Relaxed structures: Pnma TiB(101) on P63mc AlN(10-10)

2 cells of TiB(101) on 3 of AlN(10-10), with [010] along [1-210]; the film is strained by +1.8% and −2.0% in the plane and +0.3% along its normal. The learned potential PET-MAD placed the film on the substrate, for up to three pairs of terminations. DFT then relaxed up to 6 Å on each side of the interface, with the rest of the substrate held and the rest of the film rigid, and the same atoms of each slab alone.

The interface (42 Al, 32 B, 42 N and 32 Ti atoms), relaxed in r2SCAN+rVV10:
148
Lattice="3.1016 0 0 0 14.9154 0 0 0 46.08" pbc="T T F"
N 3.1 3.088 6.986
N 3.1 8.06 6.986
N 3.1 13.032 6.986
Al 3.099 4.838 7.182
Al 3.099 9.81 7.182
Al 3.099 14.782 7.182
N 1.548 0.605 7.815
Al 1.55 2.504 7.752
N 1.548 5.576 7.815
Al 1.55 7.476 7.752
N 1.548 10.548 7.815
Al 1.55 12.448 7.752
N 1.55 3.065 9.625
N 1.55 8.037 9.625
N 1.55 13.008 9.625
Al 1.55 4.949 9.661
Al 1.55 9.921 9.661
Al 1.55 14.893 9.661
N 3.1 0.586 10.512
Al 3.1 2.49 10.508
N 3.1 5.558 10.512
Al 3.1 7.461 10.508
N 3.1 10.53 10.512
Al 3.1 12.433 10.508
N 0 3.066 12.306
Al 0 4.963 12.306
N 0 8.038 12.306
Al 0 9.935 12.306
N 0 13.01 12.306
Al 0 14.907 12.306
N 1.551 0.58 13.202
Al 1.551 2.478 13.202
N 1.551 5.552 13.202
Al 1.551 7.449 13.202
N 1.551 10.524 13.202
Al 1.551 12.421 13.202
N 1.551 3.066 14.992
Al 1.551 4.963 14.992
N 1.551 8.038 14.992
Al 1.551 9.935 14.992
N 1.551 13.01 14.992
Al 1.551 14.907 14.992
N 0 0.58 15.888
Al 0 2.478 15.888
N 0 5.552 15.888
Al 0 7.449 15.888
N 0 10.524 15.888
Al 0 12.421 15.888
N 0 3.066 17.678
Al 0 4.963 17.678
N 0 8.038 17.678
Al 0 9.935 17.678
N 0 13.01 17.678
Al 0 14.907 17.678
N 1.551 0.58 18.574
Al 1.551 2.478 18.574
N 1.551 5.552 18.574
Al 1.551 7.449 18.574
N 1.551 10.524 18.574
Al 1.551 12.421 18.574
N 1.551 3.087 20.334
Al 1.551 4.979 20.36
N 1.551 8.049 20.358
Al 1.551 9.94 20.399
N 1.552 12.987 20.374
Al 1.551 14.894 20.374
Al 0.001 2.481 21.183
N 0.001 0.593 21.256
N 0 5.582 21.253
Al 0.001 7.471 21.252
Al 0.001 12.399 21.281
N 0.001 10.492 21.355
N 0.001 3.171 22.924
Al 0.001 5.043 23.039
N 0.001 13.068 23.032
Al 0.001 0.059 23.101
N 0.001 7.921 23.065
Al 0.001 9.839 23.176
Al 1.552 2.52 23.712
N 1.552 0.67 23.926
Al 1.552 12.634 23.994
Al 1.552 7.331 24.062
N 1.552 10.514 24.133
N 1.552 5.374 24.157
Ti 0.002 3.912 25.494
Ti 0.002 11.222 25.662
Ti 1.553 1.371 25.946
Ti 1.553 9.047 26.09
Ti 1.553 6.072 26.625
Ti 1.553 13.424 26.862
B 0.002 0.233 27.191
B 1.553 3.74 27.233
B 0.002 7.731 27.197
B 1.553 11.15 27.373
B 0.002 4.574 27.732
B 0.002 11.984 27.845
B 1.553 0.499 28.093
B 1.553 7.931 28.09
Ti 0.002 2.262 28.245
Ti 0.002 9.689 28.353
Ti 0.002 6.591 29.203
Ti 0.003 14.052 29.221
Ti 1.553 4.267 29.542
Ti 1.553 11.717 29.613
Ti 1.553 1.199 30.466
Ti 1.553 8.64 30.5
B 0.003 2.937 30.729
B 0.003 10.38 30.755
B 1.553 6.349 30.96
B 1.553 13.815 30.972
B 0.003 7.197 31.474
B 0.003 14.654 31.474
B 1.553 3.178 31.691
B 1.553 10.636 31.691
Ti 0.002 4.903 31.955
Ti 0.002 12.36 31.955
Ti 0.003 1.849 32.849
Ti 0.003 9.307 32.849
Ti 1.552 6.929 33.245
Ti 1.552 14.386 33.245
Ti 1.554 3.875 34.142
Ti 1.554 11.333 34.142
B 0.001 5.624 34.404
B 0.001 13.082 34.404
B 1.552 1.572 34.594
B 1.552 9.03 34.594
B 0.002 2.405 35.102
B 0.002 9.862 35.102
B 1.553 5.871 35.352
B 1.553 13.329 35.352
Ti 0.002 0.13 35.626
Ti 0.002 7.588 35.626
Ti 0.003 4.533 36.456
Ti 0.003 11.991 36.456
Ti 1.552 2.227 36.823
Ti 1.552 9.684 36.823
Ti 1.554 6.604 37.899
Ti 1.554 14.062 37.899
B 0.002 0.872 38.128
B 0.002 8.33 38.128
B 1.553 4.373 38.369
B 1.553 11.83 38.369
B 0.002 5.071 38.594
B 0.002 12.528 38.594
B 1.553 1.264 38.847
B 1.553 8.722 38.847
Ti 0.001 2.83 39.171
Ti 0.001 10.288 39.171

The strained slab of Pnma TiB(101) alone (32 B and 32 Ti atoms), relaxed in r2SCAN+rVV10:
64
Lattice="3.1016 0 0 0 14.9154 0 0 0 26.88" pbc="T T F"
Ti 0.006 3.866 6.659
Ti 0.006 11.323 6.659
Ti 1.557 1.569 7.06
Ti 1.557 9.027 7.06
Ti 1.557 5.986 7.899
Ti 1.557 13.444 7.899
B 0.006 0.269 8.197
B 0.006 7.727 8.197
B 1.557 3.69 8.365
B 1.557 11.148 8.365
B 0.006 4.528 8.872
B 0.006 11.986 8.872
B 1.557 0.507 9.115
B 1.557 7.965 9.115
Ti 0.006 2.245 9.354
Ti 0.006 9.703 9.354
Ti 0.007 6.607 10.258
Ti 0.006 14.065 10.258
Ti 1.557 4.263 10.648
Ti 1.557 11.72 10.648
Ti 1.557 1.197 11.539
Ti 1.557 8.655 11.539
B 0.007 2.932 11.803
B 0.007 10.389 11.803
B 1.557 6.362 12.02
B 1.557 13.819 12.02
B 0.007 7.202 12.531
B 0.007 14.66 12.531
B 1.557 3.183 12.749
B 1.557 10.641 12.749
Ti 0.006 4.908 13.012
Ti 0.006 12.365 13.012
Ti 0.007 1.855 13.906
Ti 0.007 9.312 13.906
Ti 1.556 6.934 14.303
Ti 1.556 14.391 14.303
Ti 1.557 3.88 15.2
Ti 1.557 11.338 15.2
B 0.005 5.629 15.462
B 0.005 13.087 15.462
B 1.556 1.577 15.652
B 1.556 9.035 15.652
B 0.006 2.41 16.159
B 0.006 9.867 16.159
B 1.557 5.876 16.41
B 1.557 13.334 16.41
Ti 0.006 0.135 16.684
Ti 0.006 7.593 16.684
Ti 0.007 4.538 17.514
Ti 0.007 11.996 17.514
Ti 1.556 2.232 17.881
Ti 1.556 9.69 17.881
Ti 1.558 6.609 18.957
Ti 1.558 14.067 18.957
B 0.006 0.877 19.186
B 0.006 8.335 19.186
B 1.557 4.378 19.427
B 1.557 11.836 19.427
B 0.006 5.076 19.652
B 0.006 12.533 19.652
B 1.557 1.269 19.904
B 1.557 8.727 19.904
Ti 0.005 2.835 20.229
Ti 0.005 10.293 20.229

The interface (42 Al, 32 B, 42 N and 32 Ti atoms), relaxed in r2SCAN+rVV10:
148
Lattice="3.1016 0 0 0 14.9154 0 0 0 46.08" pbc="T T F"
N 3.1 3.088 6.99
N 3.1 8.06 6.99
N 3.1 13.032 6.99
Al 3.099 4.838 7.186
Al 3.099 9.81 7.186
Al 3.099 14.782 7.186
N 1.548 0.605 7.819
Al 1.55 2.504 7.756
N 1.548 5.576 7.819
Al 1.55 7.476 7.756
N 1.548 10.548 7.819
Al 1.55 12.448 7.756
N 1.55 3.065 9.629
N 1.55 8.037 9.629
N 1.55 13.008 9.629
Al 1.55 4.949 9.665
Al 1.55 9.921 9.665
Al 1.55 14.893 9.665
N 3.1 0.586 10.516
Al 3.1 2.49 10.512
N 3.1 5.558 10.516
Al 3.1 7.461 10.512
N 3.1 10.53 10.516
Al 3.1 12.433 10.512
N 0 3.066 12.31
Al 0 4.963 12.31
N 0 8.038 12.31
Al 0 9.935 12.31
N 0 13.01 12.31
Al 0 14.907 12.31
N 1.551 0.58 13.206
Al 1.551 2.478 13.206
N 1.551 5.552 13.206
Al 1.551 7.449 13.206
N 1.551 10.524 13.206
Al 1.551 12.421 13.206
N 1.551 3.066 14.996
Al 1.551 4.963 14.996
N 1.551 8.038 14.996
Al 1.551 9.935 14.996
N 1.551 13.01 14.996
Al 1.551 14.907 14.996
N 0 0.58 15.892
Al 0 2.478 15.892
N 0 5.552 15.892
Al 0 7.449 15.892
N 0 10.524 15.892
Al 0 12.421 15.892
N 0 3.066 17.682
Al 0 4.963 17.682
N 0 8.038 17.682
Al 0 9.935 17.682
N 0 13.01 17.682
Al 0 14.907 17.682
N 1.551 0.58 18.578
Al 1.551 2.478 18.578
N 1.551 5.552 18.578
Al 1.551 7.449 18.578
N 1.551 10.524 18.578
Al 1.551 12.421 18.578
Al 1.551 4.907 20.317
N 1.551 8.067 20.334
Al 1.551 9.955 20.327
Al 1.551 0.009 20.441
N 1.551 3.016 20.432
N 1.551 13.024 20.395
N 0.001 5.572 21.105
Al 0.001 7.45 21.171
N 0 10.54 21.177
Al 0 12.438 21.323
N 0.001 0.552 21.427
Al 0.001 2.46 21.432
Al 0.001 5.143 22.871
Al 0.001 9.847 22.87
N 0.001 7.95 22.971
N 0.001 3.221 23.184
N 0.001 12.887 23.173
Al 0.001 14.775 23.231
N 1.552 5.521 23.756
N 1.552 10.278 23.84
Al 1.552 7.373 23.889
N 1.552 0.478 24.232
Al 1.552 3.68 24.234
Al 1.551 12.161 24.154
Ti 0.001 1.764 25.319
Ti 0.002 9.483 25.444
B 1.552 0.039 25.698
B 1.552 7.79 25.923
B 0.001 4.027 26.095
B 0.002 11.645 26.146
B 1.552 3.242 26.381
Ti 1.552 5.631 26.606
B 1.553 10.831 26.583
B 0.001 14.809 26.616
B 0.002 7.443 26.676
Ti 1.552 13.082 26.965
Ti 1.552 1.228 27.789
Ti 1.552 8.742 27.865
Ti 0.002 3.546 28.224
Ti 0.002 11.05 28.295
Ti 0.002 6.645 29.055
Ti 0.002 14.122 29.082
B 1.552 4.913 29.328
B 1.553 12.401 29.382
B 0.002 1.482 29.575
B 0.002 8.927 29.623
B 1.552 0.652 30.088
B 1.552 8.089 30.106
B 0.002 4.681 30.284
B 0.002 12.148 30.338
Ti 1.552 2.944 30.571
Ti 1.552 10.402 30.571
Ti 1.553 5.997 31.465
Ti 1.553 13.455 31.465
Ti 0.001 0.918 31.862
Ti 0.001 8.376 31.862
Ti 0.002 3.972 32.758
Ti 0.002 11.43 32.758
B 1.553 2.244 33.019
B 1.553 9.702 33.019
B 0.002 6.265 33.234
B 0.002 13.722 33.234
B 1.554 5.439 33.75
B 1.554 12.897 33.75
B 0.003 1.994 33.961
B 0.003 9.451 33.961
Ti 1.553 0.266 34.214
Ti 1.553 7.724 34.214
Ti 1.554 3.324 35.111
Ti 1.554 10.782 35.111
Ti 0.002 5.67 35.51
Ti 0.002 13.128 35.51
Ti 0.002 1.303 36.383
Ti 0.002 8.761 36.383
B 1.553 7.02 36.636
B 1.553 14.478 36.636
B 0 3.592 36.873
B 0 11.05 36.873
B 1.551 2.752 37.386
B 1.551 10.21 37.386
B 0.001 6.79 37.553
B 0.001 14.248 37.553
Ti 1.551 5.051 37.867
Ti 1.551 12.509 37.867
Ti 1.553 0.673 38.67
Ti 1.553 8.13 38.67
Ti 3.099 2.949 39.118
Ti 3.099 10.406 39.118

The strained slab of Pnma TiB(101) alone (32 B and 32 Ti atoms), relaxed in r2SCAN+rVV10:
64
Lattice="3.1016 0 0 0 14.9154 0 0 0 26.88" pbc="T T F"
Ti 0.005 1.866 6.572
Ti 0.005 9.323 6.572
B 1.556 0.317 6.951
B 1.556 7.775 6.951
B 0.005 4.102 7.233
B 0.005 11.559 7.233
B 1.556 3.375 7.488
B 1.556 10.833 7.488
B 0.005 7.415 7.69
B 0.005 14.873 7.69
Ti 1.556 5.658 7.882
Ti 1.556 13.115 7.882
Ti 1.556 1.261 8.979
Ti 1.556 8.719 8.979
Ti 0.006 3.564 9.367
Ti 0.006 11.022 9.367
Ti 0.005 6.638 10.171
Ti 0.005 14.095 10.171
B 1.556 4.918 10.455
B 1.556 12.376 10.455
B 0.005 1.459 10.721
B 0.005 8.917 10.721
B 1.556 0.627 11.221
B 1.556 8.084 11.221
B 0.006 4.679 11.411
B 0.006 12.137 11.411
Ti 1.556 2.933 11.682
Ti 1.556 10.391 11.682
Ti 1.557 5.986 12.576
Ti 1.557 13.444 12.576
Ti 0.005 0.907 12.973
Ti 0.005 8.364 12.973
Ti 0.006 3.961 13.87
Ti 0.006 11.418 13.87
B 1.557 2.233 14.13
B 1.557 9.691 14.13
B 0.006 6.253 14.345
B 0.006 13.711 14.345
B 1.558 5.428 14.862
B 1.558 12.886 14.862
B 0.006 1.982 15.072
B 0.006 9.44 15.072
Ti 1.557 0.255 15.325
Ti 1.557 7.712 15.325
Ti 1.558 3.313 16.222
Ti 1.558 10.771 16.222
Ti 0.006 5.659 16.621
Ti 0.006 13.117 16.621
Ti 0.006 1.292 17.494
Ti 0.006 8.749 17.494
B 1.557 7.009 17.747
B 1.557 14.466 17.747
B 0.004 3.581 17.985
B 0.004 11.039 17.985
B 1.555 2.741 18.498
B 1.555 10.199 18.498
B 0.005 6.779 18.665
B 0.005 14.237 18.665
Ti 1.555 5.04 18.978
Ti 1.555 12.498 18.978
Ti 1.557 0.661 19.781
Ti 1.557 8.119 19.781
Ti 0.001 2.938 20.23
Ti 0.001 10.395 20.23

The interface (42 Al, 32 B, 42 N and 32 Ti atoms), relaxed in r2SCAN+rVV10:
148
Lattice="3.1016 0 0 0 14.9154 0 0 0 46.08" pbc="T T F"
N 3.1 3.088 6.896
N 3.1 8.06 6.896
N 3.1 13.032 6.896
Al 3.099 4.838 7.092
Al 3.099 9.81 7.092
Al 3.099 14.782 7.092
N 1.548 0.605 7.725
Al 1.55 2.504 7.662
N 1.548 5.576 7.725
Al 1.55 7.476 7.662
N 1.548 10.548 7.725
Al 1.55 12.448 7.662
N 1.55 3.065 9.535
N 1.55 8.037 9.535
N 1.55 13.008 9.535
Al 1.55 4.949 9.571
Al 1.55 9.921 9.571
Al 1.55 14.893 9.571
N 3.1 0.586 10.421
Al 3.1 2.49 10.417
N 3.1 5.558 10.421
Al 3.1 7.461 10.417
N 3.1 10.53 10.421
Al 3.1 12.433 10.417
N 0 3.066 12.216
Al 0 4.963 12.216
N 0 8.038 12.216
Al 0 9.935 12.216
N 0 13.01 12.216
Al 0 14.907 12.216
N 1.551 0.58 13.111
Al 1.551 2.478 13.111
N 1.551 5.552 13.111
Al 1.551 7.449 13.111
N 1.551 10.524 13.111
Al 1.551 12.421 13.111
N 1.551 3.066 14.902
Al 1.551 4.963 14.902
N 1.551 8.038 14.902
Al 1.551 9.935 14.902
N 1.551 13.01 14.902
Al 1.551 14.907 14.902
N 0 0.58 15.797
Al 0 2.478 15.797
N 0 5.552 15.797
Al 0 7.449 15.797
N 0 10.524 15.797
Al 0 12.421 15.797
N 0 3.066 17.588
Al 0 4.963 17.588
N 0 8.038 17.588
Al 0 9.935 17.588
N 0 13.01 17.588
Al 0 14.907 17.588
N 1.551 0.58 18.483
Al 1.551 2.478 18.483
N 1.551 5.552 18.483
Al 1.551 7.449 18.483
N 1.551 10.524 18.483
Al 1.551 12.421 18.483
Al 1.551 9.922 20.226
N 1.551 3.076 20.27
Al 1.551 4.975 20.284
N 1.551 8.029 20.321
N 1.551 13.017 20.276
Al 1.551 14.911 20.284
N 0 10.53 21.053
N 0 0.585 21.186
Al 0 2.482 21.161
N 0 5.574 21.186
Al 0 12.427 21.171
Al 0 7.443 21.259
Al 0 9.829 22.741
N 0 3.19 22.904
Al 0 5.073 22.986
N 0 12.994 22.986
Al 0 14.904 22.99
N 0 7.949 23.142
N 1.551 10.362 23.645
Al 1.551 2.756 23.814
N 1.551 0.769 23.859
Al 1.551 12.253 23.883
N 1.551 5.449 24.028
Al 1.551 7.347 24.258
Ti 0.001 9.549 25.226
Ti 0.001 1.263 25.405
Ti 0.001 4.93 25.835
B 1.551 2.991 26.191
Ti 0.001 12.472 26.281
B 0.001 7.131 26.467
B 1.551 10.706 26.503
B 0.001 14.667 26.882
B 1.551 6.302 26.988
B 0.001 2.917 27.116
B 1.551 13.922 27.172
Ti 1.551 8.604 27.43
B 0.001 10.409 27.354
Ti 1.551 1.244 27.725
Ti 1.551 4.241 28.325
Ti 1.551 11.755 28.506
Ti 0.001 6.611 28.79
Ti 0.001 14.064 28.966
Ti 0.001 9.678 29.742
Ti 0.001 2.252 29.783
B 1.551 0.511 30.042
B 1.551 7.945 29.986
B 0.001 4.53 30.182
B 0.001 11.969 30.266
B 1.552 3.686 30.746
B 1.552 11.144 30.746
B 0.001 0.246 30.963
B 0.001 7.704 30.963
Ti 1.551 5.98 31.226
Ti 1.551 13.438 31.226
Ti 1.552 1.575 32.12
Ti 1.552 9.033 32.12
Ti 3.101 3.954 32.517
Ti 3.101 11.412 32.517
Ti 0.001 7.008 33.414
Ti 0.001 14.465 33.414
B 1.551 5.28 33.675
B 1.551 12.738 33.675
B 0 1.843 33.89
B 0 9.3 33.89
B 1.552 1.008 34.388
B 1.552 8.466 34.388
B 0.001 5.031 34.62
B 0.001 12.489 34.62
Ti 1.551 3.292 34.859
Ti 1.551 10.749 34.859
Ti 1.552 6.359 35.769
Ti 1.552 13.816 35.769
Ti 0 1.23 36.153
Ti 0 8.687 36.153
Ti 3.101 4.308 37.013
Ti 3.101 11.766 37.013
B 1.55 2.57 37.291
B 1.55 10.027 37.291
B 3.1 6.523 37.672
B 3.1 13.981 37.672
B 1.549 5.744 37.995
B 1.549 13.201 37.995
B 3.1 2.339 38.229
B 3.1 9.797 38.229
Ti 1.549 0.597 38.447
Ti 1.549 8.055 38.447
Ti 1.548 3.707 39.248
Ti 1.548 11.164 39.248

The strained slab of Pnma TiB(101) alone (32 B and 32 Ti atoms), relaxed in r2SCAN+rVV10:
64
Lattice="3.1016 0 0 0 14.9154 0 0 0 26.88" pbc="T T F"
Ti 0.003 1.814 6.536
Ti 0.003 9.272 6.536
Ti 0.003 4.952 7.265
Ti 0.003 12.41 7.265
B 1.554 3.229 7.499
B 1.554 10.687 7.499
B 0.003 7.222 7.757
B 0.003 14.68 7.757
B 1.554 6.434 8.14
B 1.554 13.892 8.14
B 0.004 2.991 8.446
B 0.003 10.449 8.446
Ti 1.554 1.249 8.71
Ti 1.554 8.706 8.71
Ti 1.554 4.326 9.58
Ti 1.554 11.783 9.58
Ti 0.003 6.661 9.982
Ti 0.003 14.119 9.982
Ti 0.004 2.287 10.887
Ti 0.004 9.745 10.887
B 1.554 0.541 11.131
B 1.554 7.999 11.131
B 0.004 4.573 11.358
B 0.003 12.03 11.358
B 1.555 3.732 11.867
B 1.555 11.19 11.867
B 0.004 0.292 12.085
B 0.004 7.75 12.085
Ti 1.554 6.026 12.348
Ti 1.554 13.484 12.348
Ti 1.554 1.621 13.242
Ti 1.554 9.079 13.242
Ti 0.002 4 13.639
Ti 0.002 11.458 13.639
Ti 0.004 7.054 14.535
Ti 0.004 14.511 14.535
B 1.554 5.326 14.796
B 1.554 12.784 14.796
B 0.003 1.889 15.011
B 0.003 9.346 15.011
B 1.554 1.054 15.509
B 1.554 8.512 15.509
B 0.004 5.077 15.742
B 0.004 12.535 15.742
Ti 1.554 3.337 15.98
Ti 1.554 10.795 15.98
Ti 1.555 6.405 16.89
Ti 1.555 13.863 16.89
Ti 0.003 1.276 17.275
Ti 0.003 8.733 17.275
Ti 0.002 4.354 18.134
Ti 0.002 11.812 18.134
B 1.553 2.616 18.412
B 1.553 10.073 18.412
B 0.001 6.569 18.794
B 0.001 14.027 18.794
B 1.552 5.79 19.117
B 1.552 13.247 19.117
B 0.001 2.385 19.35
B 0.001 9.843 19.35
Ti 1.552 0.643 19.569
Ti 1.552 8.101 19.569
Ti 1.551 3.753 20.369
Ti 1.551 11.21 20.369
